Relaxed structures: Cmce CoGe2(110) on F-43m CuI(110)

3 cells of CoGe2(110) on 4 of CuI(110), with [1-10] along [001]; the film is strained by +1.1% and −1.2% in the plane and +0.3% along its normal. The learned potential PET-MAD placed the film on the substrate, for up to three pairs of terminations. DFT then relaxed up to 6 Å on each side of the interface, with the rest of the substrate held and the rest of the film rigid, and the same atoms of each slab alone.

The interface (30 Co, 36 Cu, 60 Ge and 36 I atoms), relaxed in r2SCAN+rVV10:
162
Lattice="0 5.9851 0 -16.9285 0 0 0 0 44.8" pbc="T T F"
I -14.829 1.431 7.096
I -10.597 1.431 7.096
I -6.365 1.431 7.096
I -2.132 1.431 7.096
Cu -12.714 0.667 8.287
Cu -8.482 0.667 8.287
Cu -4.25 0.667 8.287
Cu -0.018 0.667 8.287
Cu -14.791 2.717 9.278
Cu -10.559 2.717 9.278
Cu -6.327 2.717 9.278
Cu -2.095 2.717 9.278
I -16.915 4.346 9.41
I -12.683 4.346 9.41
I -8.451 4.346 9.41
I -4.219 4.346 9.41
Cu -16.922 5.941 11.411
Cu -12.69 5.941 11.411
Cu -8.458 5.941 11.411
Cu -4.226 5.941 11.411
I -14.808 1.448 11.533
I -10.576 1.448 11.533
I -6.344 1.448 11.533
I -2.112 1.448 11.533
Cu -14.812 2.993 13.607
Cu -10.58 2.993 13.607
Cu -6.348 2.993 13.607
Cu -2.116 2.993 13.607
I -12.696 4.489 13.607
I -8.464 4.489 13.607
I -4.232 4.489 13.607
I 0 4.489 13.607
Cu -12.696 0 15.723
Cu -8.464 0 15.723
Cu -4.232 0 15.723
Cu 0 0 15.723
I -14.812 1.496 15.723
I -10.58 1.496 15.723
I -6.348 1.496 15.723
I -2.116 1.496 15.723
Cu -14.812 2.993 17.84
Cu -10.58 2.993 17.84
Cu -6.348 2.993 17.84
Cu -2.116 2.993 17.84
I -12.696 4.489 17.84
I -8.464 4.489 17.84
I -4.232 4.489 17.84
I 0 4.489 17.84
I -14.816 1.441 19.88
I -10.575 1.461 19.889
I -6.338 1.469 19.934
I -2.151 1.476 19.946
Cu -0.033 0.001 19.973
Cu -12.676 5.938 19.989
Cu -8.454 5.938 20.007
Cu -4.25 5.894 20.033
Cu -14.793 3.042 21.868
Cu -10.627 3.088 21.894
Cu -2.172 2.986 22.044
Cu -6.364 3.082 21.957
I -12.749 4.518 22.11
I -8.496 4.495 22.128
I -0.021 4.464 22.095
I -4.224 4.501 22.194
I -10.765 1.327 23.81
I -14.992 1.49 23.941
I -6.478 1.388 23.985
I -1.807 1.481 24.144
Cu -16.785 5.262 24.618
Cu -4.03 0.643 25.16
Cu -8.551 0.173 25.333
Cu -12.983 0.854 25.509
Co -16.744 2.493 25.735
Co -11.116 2.55 25.968
Co -5.564 2.63 25.961
Ge -12.58 4.398 26.285
Ge -4.103 4.428 26.332
Ge -15.336 4.275 26.447
Ge -9.739 4.349 26.443
Ge -1.29 4.332 26.426
Ge -7.02 4.435 26.409
Co -16.7 0.148 26.979
Co -11.158 0.225 27.012
Co -5.521 0.253 27.041
Ge -14.851 1.628 27.134
Ge -9.273 1.684 27.192
Ge -3.764 1.847 27.234
Ge -0.776 2.12 27.92
Ge -12.101 2.171 28.033
Ge -6.482 2.182 28.053
Co -2.679 3.669 28.244
Co -13.993 3.621 28.269
Co -8.367 3.619 28.317
Ge -12.577 5.522 28.831
Ge -6.953 5.532 28.847
Ge -1.272 5.558 28.835
Ge -15.394 5.497 28.895
Ge -9.784 5.511 28.878
Ge -4.13 5.515 28.854
Co -13.998 1.417 29.433
Co -8.369 1.412 29.432
Co -2.72 1.435 29.355
Ge -15.97 2.896 29.592
Ge -10.324 2.906 29.646
Ge -4.674 2.926 29.658
Ge -1.831 3.39 30.53
Ge -13.127 3.404 30.552
Ge -7.479 3.392 30.568
Co -16.838 4.885 30.735
Co -11.199 4.894 30.75
Co -5.545 4.899 30.738
Ge -15.421 0.785 31.326
Ge -12.611 0.797 31.345
Ge -9.778 0.785 31.326
Ge -6.969 0.797 31.345
Ge -4.135 0.785 31.326
Ge -1.326 0.797 31.345
Co -16.831 2.676 31.916
Co -11.189 2.676 31.916
Co -5.546 2.676 31.916
Ge -14.899 4.184 32.118
Ge -9.256 4.184 32.118
Ge -3.613 4.184 32.118
Ge -12.086 4.663 33.017
Ge -6.443 4.663 33.017
Ge -0.8 4.663 33.017
Co -14.017 0.201 33.22
Co -8.375 0.201 33.22
Co -2.732 0.201 33.22
Ge -15.429 2.085 33.812
Ge -12.598 2.112 33.828
Ge -9.786 2.085 33.812
Ge -6.955 2.112 33.828
Ge -4.143 2.085 33.812
Ge -1.312 2.112 33.828
Co -14.021 3.952 34.394
Co -8.378 3.952 34.394
Co -2.735 3.952 34.394
Ge -15.948 5.44 34.587
Ge -10.306 5.44 34.587
Ge -4.663 5.44 34.587
Ge -13.125 5.919 35.461
Ge -7.482 5.919 35.461
Ge -1.839 5.919 35.461
Co -16.836 1.465 35.632
Co -11.193 1.465 35.632
Co -5.55 1.465 35.632
Ge -15.443 3.336 36.325
Ge -9.801 3.336 36.325
Ge -4.158 3.336 36.325
Ge -12.628 3.311 36.408
Ge -6.985 3.311 36.408
Ge -1.342 3.311 36.408
Co -16.885 5.189 36.744
Co -11.242 5.189 36.744
Co -5.599 5.189 36.744
Ge -15.152 0.678 37.145
Ge -9.509 0.678 37.145
Ge -3.866 0.678 37.145
Ge -12.672 1.006 37.73
Ge -7.029 1.006 37.73
Ge -1.387 1.006 37.73

The strained slab of Cmce CoGe2(110) alone (30 Co and 60 Ge atoms), relaxed in r2SCAN+rVV10:
90
Lattice="0 5.9851 0 -16.9285 0 0 0 0 25.6" pbc="T T F"
Co -16.763 2.654 6.95
Co -11.12 2.652 6.95
Co -5.477 2.652 6.95
Ge -15.273 4.42 7.335
Ge -12.611 4.447 7.308
Ge -9.631 4.42 7.335
Ge -6.968 4.447 7.309
Ge -3.988 4.42 7.335
Ge -1.326 4.447 7.309
Co -16.718 0.232 7.905
Co -11.075 0.232 7.905
Co -5.433 0.232 7.905
Ge -14.951 1.786 8.091
Ge -9.307 1.785 8.091
Ge -3.665 1.785 8.091
Ge -12.137 2.163 8.929
Ge -6.494 2.163 8.929
Ge -0.851 2.163 8.929
Co -13.994 3.67 9.271
Co -8.351 3.67 9.271
Co -2.709 3.67 9.271
Ge -15.403 5.536 9.805
Ge -9.76 5.536 9.805
Ge -4.117 5.536 9.805
Ge -12.56 5.552 9.752
Ge -6.917 5.552 9.752
Ge -1.274 5.552 9.752
Co -14.004 1.431 10.312
Co -8.361 1.431 10.312
Co -2.718 1.431 10.312
Ge -15.966 2.908 10.557
Ge -10.324 2.908 10.556
Ge -4.681 2.908 10.557
Ge -13.115 3.398 11.495
Ge -7.472 3.398 11.495
Ge -1.83 3.398 11.495
Co -16.834 4.9 11.658
Co -11.192 4.9 11.658
Co -5.549 4.9 11.658
Ge -15.419 0.79 12.251
Ge -12.61 0.803 12.27
Ge -9.776 0.79 12.251
Ge -6.967 0.803 12.27
Ge -4.134 0.79 12.251
Ge -1.324 0.803 12.27
Co -16.83 2.682 12.841
Co -11.187 2.682 12.841
Co -5.544 2.682 12.841
Ge -14.897 4.189 13.044
Ge -9.255 4.189 13.044
Ge -3.612 4.189 13.044
Ge -12.084 4.668 13.942
Ge -6.442 4.668 13.942
Ge -0.799 4.668 13.942
Co -14.016 0.206 14.146
Co -8.373 0.206 14.146
Co -2.73 0.206 14.146
Ge -15.427 2.091 14.737
Ge -9.784 2.091 14.737
Ge -4.142 2.091 14.737
Ge -12.596 2.117 14.753
Ge -6.953 2.117 14.753
Ge -1.31 2.117 14.753
Co -14.019 3.957 15.319
Co -8.376 3.957 15.319
Co -2.733 3.957 15.319
Ge -15.947 5.445 15.512
Ge -10.304 5.445 15.512
Ge -4.661 5.445 15.512
Ge -13.123 5.924 16.386
Ge -7.48 5.924 16.386
Ge -1.837 5.924 16.386
Co -16.834 1.47 16.557
Co -11.191 1.47 16.557
Co -5.548 1.47 16.557
Ge -15.442 3.341 17.25
Ge -12.626 3.316 17.333
Ge -9.799 3.341 17.25
Ge -6.983 3.316 17.333
Ge -4.156 3.341 17.25
Ge -1.341 3.316 17.333
Co -16.884 5.195 17.669
Co -11.241 5.195 17.669
Co -5.598 5.195 17.669
Ge -15.15 0.683 18.07
Ge -9.507 0.683 18.07
Ge -3.864 0.683 18.07
Ge -12.671 1.011 18.655
Ge -7.028 1.011 18.655
Ge -1.385 1.011 18.655

The interface (30 Co, 36 Cu, 60 Ge and 36 I atoms), relaxed in r2SCAN+rVV10:
162
Lattice="0 5.9851 0 -16.9285 0 0 0 0 44.8" pbc="T T F"
I -14.829 1.431 7.235
I -10.597 1.431 7.235
I -6.365 1.431 7.235
I -2.132 1.431 7.235
Cu -12.714 0.667 8.426
Cu -8.482 0.667 8.426
Cu -4.25 0.667 8.426
Cu -0.018 0.667 8.426
Cu -14.791 2.717 9.417
Cu -10.559 2.717 9.417
Cu -6.327 2.717 9.417
Cu -2.095 2.717 9.417
I -16.915 4.346 9.55
I -12.683 4.346 9.55
I -8.451 4.346 9.55
I -4.219 4.346 9.55
Cu -16.922 5.941 11.551
Cu -12.69 5.941 11.551
Cu -8.458 5.941 11.551
Cu -4.226 5.941 11.551
I -14.808 1.448 11.673
I -10.576 1.448 11.673
I -6.344 1.448 11.673
I -2.112 1.448 11.673
Cu -14.812 2.993 13.747
Cu -10.58 2.993 13.747
Cu -6.348 2.993 13.747
Cu -2.116 2.993 13.747
I -12.696 4.489 13.747
I -8.464 4.489 13.747
I -4.232 4.489 13.747
I 0 4.489 13.747
Cu -12.696 0 15.863
Cu -8.464 0 15.863
Cu -4.232 0 15.863
Cu 0 0 15.863
I -14.812 1.496 15.863
I -10.58 1.496 15.863
I -6.348 1.496 15.863
I -2.116 1.496 15.863
Cu -14.812 2.993 17.979
Cu -10.58 2.993 17.979
Cu -6.348 2.993 17.979
Cu -2.116 2.993 17.979
I -12.696 4.489 17.979
I -8.464 4.489 17.979
I -4.232 4.489 17.979
I 0 4.489 17.979
I -14.828 1.413 19.956
I -10.543 1.445 20.031
I -6.345 1.475 20.079
I -2.109 1.505 20.101
Cu -0.033 5.931 20.148
Cu -12.665 5.974 20.101
Cu -4.221 5.958 20.146
Cu -8.441 5.902 20.187
Cu -14.855 3.173 21.786
Cu -10.649 2.954 22.109
Cu -6.314 3.016 22.189
Cu -2.038 3.072 22.169
I -12.685 4.491 22.174
I -8.519 4.403 22.311
I -4.203 4.493 22.315
I -16.886 4.591 22.365
I -14.436 1.598 23.819
I -6.57 1.232 23.987
I -10.776 1.218 24.052
I -2.059 1.415 24.175
Cu -15.389 5.43 24.835
Cu -9.168 5.26 24.9
Cu -3.678 5.365 24.915
Cu -13.798 3.668 25.589
Ge -16.166 3.419 26.046
Ge -10.277 3.457 26.077
Ge -4.69 3.468 26.095
Co -11.982 1.778 26.343
Co -6.345 1.836 26.403
Co -0.874 1.798 26.428
Ge -13.449 5.861 26.828
Ge -7.834 5.913 26.92
Ge -2.232 5.879 27.031
Ge -16.422 5.971 26.988
Ge -5.046 5.959 26.983
Ge -10.696 5.923 27.061
Ge -8.33 2.589 27.502
Co -12.074 4.032 27.519
Ge -13.963 2.499 27.638
Ge -2.767 2.667 27.565
Co -6.453 4.092 27.582
Co -0.836 4.083 27.621
Ge -16.839 2.1 28.625
Ge -11.164 2.128 28.612
Ge -5.539 2.13 28.646
Co -14.884 0.592 28.744
Co -3.631 0.636 28.824
Co -9.262 0.65 28.804
Ge -16.303 4.703 29.416
Ge -13.488 4.703 29.364
Ge -10.668 4.7 29.44
Ge -7.868 4.727 29.4
Ge -5.036 4.72 29.433
Ge -2.232 4.715 29.456
Co -14.9 2.803 29.941
Co -9.248 2.828 29.969
Co -3.627 2.826 29.971
Ge -12.962 1.306 30.156
Ge -7.33 1.326 30.165
Ge -1.693 1.331 30.167
Ge -15.79 0.832 31.075
Ge -10.155 0.839 31.103
Ge -4.516 0.839 31.111
Co -12.076 5.327 31.3
Co -6.433 5.332 31.309
Co -0.78 5.335 31.307
Ge -16.304 3.437 31.893
Ge -13.495 3.45 31.878
Ge -10.661 3.437 31.893
Ge -7.852 3.45 31.878
Ge -5.018 3.437 31.893
Ge -2.209 3.45 31.878
Co -12.083 1.56 32.471
Co -6.44 1.56 32.471
Co -0.797 1.56 32.471
Ge -13.999 0.055 32.641
Ge -8.356 0.055 32.641
Ge -2.713 0.055 32.641
Ge -16.806 5.551 33.573
Ge -11.163 5.551 33.573
Ge -5.52 5.551 33.573
Co -14.898 4.026 33.797
Co -9.255 4.026 33.797
Co -3.612 4.026 33.797
Ge -16.305 2.164 34.357
Ge -13.47 2.16 34.377
Ge -10.662 2.164 34.357
Ge -7.827 2.16 34.377
Ge -5.019 2.164 34.357
Ge -2.184 2.16 34.377
Co -14.887 0.274 34.875
Co -9.245 0.274 34.875
Co -3.602 0.274 34.875
Ge -12.979 4.819 35.096
Ge -7.336 4.819 35.096
Ge -1.693 4.819 35.096
Co -12.046 2.841 36.181
Co -6.404 2.841 36.181
Co -0.761 2.841 36.181
Ge -15.803 4.279 36.259
Ge -10.16 4.279 36.259
Ge -4.517 4.279 36.259
Ge -16.239 1.032 36.804
Ge -10.596 1.032 36.804
Ge -4.953 1.032 36.804
Ge -13.589 1.039 36.896
Ge -7.946 1.039 36.896
Ge -2.303 1.039 36.896
Co -12.099 5.237 37.169
Co -6.457 5.237 37.169
Co -0.814 5.237 37.169
Ge -13.732 3.691 37.59
Ge -8.089 3.691 37.59
Ge -2.446 3.691 37.59

The strained slab of Cmce CoGe2(110) alone (30 Co and 60 Ge atoms), relaxed in r2SCAN+rVV10:
90
Lattice="0 5.9851 0 -16.9285 0 0 0 0 25.6" pbc="T T F"
Ge -16.06 3.189 7.085
Ge -10.417 3.189 7.085
Ge -4.775 3.19 7.085
Co -12.049 1.625 7.473
Co -6.406 1.625 7.473
Co -0.764 1.625 7.473
Ge -16.231 5.816 7.796
Ge -10.588 5.816 7.796
Ge -4.945 5.816 7.796
Ge -13.538 5.827 7.891
Ge -7.894 5.827 7.891
Ge -2.252 5.827 7.892
Ge -13.995 2.547 8.43
Ge -8.352 2.547 8.43
Ge -2.709 2.547 8.43
Co -12.125 4.004 8.477
Co -6.483 4.003 8.477
Co -0.84 4.003 8.477
Ge -16.808 2.044 9.575
Ge -11.165 2.044 9.575
Ge -5.522 2.044 9.575
Co -14.898 0.606 9.78
Co -9.255 0.607 9.78
Co -3.613 0.606 9.78
Ge -16.326 4.702 10.304
Ge -13.503 4.692 10.334
Ge -10.683 4.702 10.304
Ge -7.86 4.692 10.334
Ge -5.04 4.702 10.304
Ge -2.217 4.692 10.334
Co -14.899 2.821 10.867
Co -9.256 2.821 10.867
Co -3.614 2.821 10.867
Ge -12.974 1.322 11.098
Ge -7.331 1.322 11.098
Ge -1.688 1.322 11.098
Ge -15.798 0.82 12.033
Ge -10.155 0.82 12.033
Ge -4.512 0.82 12.033
Co -12.067 5.312 12.207
Co -6.424 5.312 12.207
Co -0.781 5.312 12.207
Ge -16.299 3.428 12.812
Ge -13.49 3.441 12.797
Ge -10.656 3.428 12.812
Ge -7.847 3.441 12.797
Ge -5.014 3.428 12.812
Ge -2.204 3.441 12.797
Co -12.078 1.551 13.39
Co -6.436 1.551 13.39
Co -0.793 1.551 13.39
Ge -13.994 0.046 13.56
Ge -8.351 0.046 13.56
Ge -2.708 0.046 13.56
Ge -16.801 5.542 14.492
Ge -11.159 5.542 14.492
Ge -5.516 5.542 14.492
Co -14.893 4.017 14.717
Co -9.251 4.017 14.717
Co -3.608 4.017 14.717
Ge -16.3 2.155 15.277
Ge -13.465 2.151 15.296
Ge -10.658 2.155 15.277
Ge -7.822 2.151 15.296
Ge -5.015 2.155 15.277
Ge -2.179 2.151 15.296
Co -14.883 0.265 15.795
Co -9.24 0.265 15.795
Co -3.597 0.265 15.795
Ge -12.974 4.81 16.015
Ge -7.331 4.81 16.015
Ge -1.688 4.81 16.015
Co -12.042 2.832 17.101
Co -6.399 2.832 17.101
Co -0.756 2.832 17.101
Ge -15.798 4.27 17.179
Ge -10.155 4.27 17.179
Ge -4.513 4.27 17.179
Ge -16.234 1.023 17.723
Ge -10.591 1.023 17.723
Ge -4.948 1.023 17.723
Ge -13.584 1.03 17.815
Ge -7.941 1.03 17.815
Ge -2.299 1.03 17.815
Co -12.095 5.229 18.088
Co -6.452 5.229 18.088
Co -0.809 5.229 18.088
Ge -13.727 3.682 18.509
Ge -8.084 3.682 18.509
Ge -2.442 3.682 18.509

The interface (30 Co, 36 Cu, 60 Ge and 36 I atoms), relaxed in r2SCAN+rVV10:
162
Lattice="0 5.9851 0 -16.9285 0 0 0 0 44.8" pbc="T T F"
I -14.829 1.431 7.121
I -10.597 1.431 7.121
I -6.365 1.431 7.121
I -2.132 1.431 7.121
Cu -12.714 0.667 8.312
Cu -8.482 0.667 8.312
Cu -4.25 0.667 8.312
Cu -0.018 0.667 8.312
Cu -14.791 2.717 9.303
Cu -10.559 2.717 9.303
Cu -6.327 2.717 9.303
Cu -2.095 2.717 9.303
I -16.915 4.346 9.435
I -12.683 4.346 9.435
I -8.451 4.346 9.435
I -4.219 4.346 9.435
Cu -16.922 5.941 11.436
Cu -12.69 5.941 11.436
Cu -8.458 5.941 11.436
Cu -4.226 5.941 11.436
I -14.808 1.448 11.558
I -10.576 1.448 11.558
I -6.344 1.448 11.558
I -2.112 1.448 11.558
Cu -14.812 2.993 13.632
Cu -10.58 2.993 13.632
Cu -6.348 2.993 13.632
Cu -2.116 2.993 13.632
I -12.696 4.489 13.632
I -8.464 4.489 13.632
I -4.232 4.489 13.632
I 0 4.489 13.632
Cu -12.696 0 15.748
Cu -8.464 0 15.748
Cu -4.232 0 15.748
Cu 0 0 15.748
I -14.812 1.496 15.748
I -10.58 1.496 15.748
I -6.348 1.496 15.748
I -2.116 1.496 15.748
Cu -14.812 2.993 17.864
Cu -10.58 2.993 17.864
Cu -6.348 2.993 17.864
Cu -2.116 2.993 17.864
I -12.696 4.489 17.864
I -8.464 4.489 17.864
I -4.232 4.489 17.864
I 0 4.489 17.864
I -14.83 1.493 19.941
I -10.591 1.462 19.928
Cu -8.457 0.003 19.99
I -6.33 1.473 19.971
I -2.138 1.492 19.952
Cu -4.221 5.919 20.049
Cu -12.727 5.979 19.982
Cu -0.02 5.974 20.018
Cu -14.808 3.039 22.01
Cu -10.655 3.009 21.974
Cu -6.304 3.018 22.03
Cu -2.144 3.048 22.024
I -8.486 4.434 22.065
I -12.702 4.539 22.11
I -4.254 4.536 22.24
I -0.002 4.511 22.153
I -2.112 1.446 24.019
I -14.82 1.506 24.047
I -10.525 1.51 24.083
I -6.483 1.454 24.142
Cu -12.631 0.107 24.389
Cu -8.707 5.539 24.452
Cu -4.323 0.104 24.592
Cu -16.876 5.791 24.556
Ge -7.118 4.434 25.917
Ge -1.507 4.429 25.941
Ge -13.028 4.438 26.006
Ge -15.513 4.753 26.447
Ge -4.02 4.777 26.539
Ge -9.721 4.844 26.566
Co -5.826 0.434 26.766
Co -11.507 0.415 26.865
Co -0.224 0.338 27.023
Ge -12.865 2.249 27.401
Ge -4.394 2.266 27.389
Ge -15.766 2.199 27.463
Ge -7.256 2.231 27.48
Ge -1.597 2.184 27.47
Ge -10.059 2.256 27.464
Co -11.469 4.145 27.996
Co -5.852 4.165 27.973
Co -0.229 4.047 28.059
Ge -13.381 5.631 28.231
Ge -7.78 5.606 28.181
Ge -2.152 5.571 28.219
Ge -16.217 0.023 29.142
Ge -10.584 0.1 29.102
Ge -4.961 0.1 29.061
Co -14.288 1.591 29.264
Co -8.658 1.574 29.323
Co -3.064 1.573 29.309
Ge -15.709 3.44 29.925
Ge -1.614 3.42 29.927
Ge -12.864 3.451 29.89
Ge -10.069 3.461 29.916
Ge -7.233 3.455 29.9
Ge -4.447 3.463 29.893
Co -14.287 5.349 30.457
Co -8.649 5.338 30.465
Co -3.016 5.335 30.464
Ge -1.081 0.84 30.696
Ge -12.36 0.863 30.696
Ge -6.714 0.859 30.677
Ge -15.178 1.317 31.605
Ge -9.535 1.317 31.605
Ge -3.892 1.317 31.605
Co -11.468 2.825 31.806
Co -5.825 2.825 31.806
Co -0.182 2.825 31.806
Ge -15.695 4.717 32.397
Ge -12.886 4.705 32.382
Ge -10.052 4.717 32.397
Ge -7.243 4.705 32.382
Ge -4.41 4.717 32.397
Ge -1.6 4.705 32.382
Co -11.47 0.59 32.973
Co -5.828 0.59 32.973
Co -0.185 0.59 32.973
Ge -13.389 2.114 33.15
Ge -7.747 2.114 33.15
Ge -2.104 2.114 33.15
Ge -16.249 2.596 34.068
Ge -10.607 2.596 34.068
Ge -4.964 2.596 34.068
Co -14.284 4.128 34.291
Co -8.641 4.128 34.291
Co -2.998 4.128 34.291
Ge -15.687 0.023 34.858
Ge -10.044 0.023 34.858
Ge -4.402 0.023 34.858
Ge -12.838 5.959 34.893
Ge -7.195 5.959 34.893
Ge -1.552 5.959 34.893
Co -14.258 1.871 35.369
Co -8.615 1.871 35.369
Co -2.972 1.871 35.369
Ge -12.419 3.359 35.716
Ge -6.776 3.359 35.716
Ge -1.134 3.359 35.716
Ge -15.311 3.702 36.467
Ge -9.668 3.702 36.467
Ge -4.025 3.702 36.467
Co -11.369 5.309 36.696
Co -5.726 5.309 36.696
Co -0.084 5.309 36.696
Ge -12.886 1.078 37.348
Ge -7.243 1.078 37.348
Ge -1.6 1.078 37.348
Ge -15.561 1.093 37.371
Ge -9.918 1.093 37.371
Ge -4.275 1.093 37.371
Co -11.411 2.89 37.702
Co -5.769 2.89 37.702
Co -0.126 2.89 37.702

The strained slab of Cmce CoGe2(110) alone (30 Co and 60 Ge atoms), relaxed in r2SCAN+rVV10:
90
Lattice="0 5.9851 0 -16.9285 0 0 0 0 25.6" pbc="T T F"
Ge -12.936 4.674 6.894
Ge -7.293 4.674 6.894
Ge -1.65 4.674 6.894
Ge -15.413 4.979 7.542
Ge -9.77 4.979 7.542
Ge -4.127 4.978 7.542
Co -11.521 0.471 7.915
Co -5.878 0.471 7.915
Co -0.235 0.471 7.915
Ge -12.924 2.338 8.287
Ge -7.281 2.338 8.287
Ge -1.638 2.338 8.287
Ge -15.736 2.313 8.351
Ge -10.094 2.313 8.351
Ge -4.451 2.313 8.351
Co -11.495 4.186 8.974
Co -5.852 4.186 8.975
Co -0.209 4.186 8.974
Ge -13.378 5.707 9.213
Ge -7.735 5.707 9.213
Ge -2.093 5.706 9.213
Ge -16.228 0.157 10.086
Ge -10.585 0.157 10.086
Ge -4.942 0.157 10.086
Co -14.322 1.664 10.246
Co -8.68 1.664 10.246
Co -3.037 1.664 10.246
Ge -12.887 3.51 10.843
Ge -7.244 3.51 10.843
Ge -1.601 3.51 10.843
Ge -15.73 3.531 10.86
Ge -10.087 3.531 10.86
Ge -4.444 3.531 10.86
Co -14.298 5.42 11.425
Co -8.655 5.42 11.425
Co -3.013 5.42 11.425
Ge -12.372 0.937 11.656
Ge -6.73 0.937 11.656
Ge -1.087 0.937 11.656
Ge -15.184 1.396 12.56
Ge -9.542 1.396 12.56
Ge -3.899 1.396 12.56
Co -11.474 2.905 12.761
Co -5.832 2.905 12.761
Co -0.189 2.905 12.761
Ge -12.892 4.784 13.336
Ge -7.25 4.784 13.336
Ge -1.607 4.784 13.336
Ge -15.701 4.797 13.351
Ge -10.059 4.797 13.351
Ge -4.416 4.797 13.351
Co -11.477 0.669 13.928
Co -5.834 0.669 13.928
Co -0.191 0.669 13.928
Ge -13.396 2.193 14.105
Ge -7.753 2.193 14.105
Ge -2.11 2.193 14.105
Ge -16.256 2.675 15.022
Ge -10.613 2.675 15.022
Ge -4.97 2.675 15.022
Co -14.29 4.207 15.245
Co -8.647 4.207 15.245
Co -3.005 4.207 15.245
Ge -15.694 0.103 15.813
Ge -12.844 0.053 15.847
Ge -10.051 0.103 15.813
Ge -7.202 0.053 15.847
Ge -4.408 0.103 15.813
Ge -1.559 0.053 15.847
Co -14.264 1.95 16.323
Co -8.621 1.95 16.323
Co -2.978 1.95 16.323
Ge -12.426 3.438 16.67
Ge -6.783 3.438 16.67
Ge -1.14 3.438 16.67
Ge -15.317 3.781 17.422
Ge -9.675 3.781 17.422
Ge -4.032 3.781 17.422
Co -11.376 5.388 17.65
Co -5.733 5.388 17.65
Co -0.09 5.388 17.65
Ge -15.567 1.172 18.326
Ge -12.892 1.157 18.302
Ge -9.924 1.172 18.326
Ge -7.249 1.157 18.302
Ge -4.281 1.172 18.326
Ge -1.606 1.157 18.302
Co -11.418 2.969 18.656
Co -5.775 2.969 18.656
Co -0.132 2.969 18.656
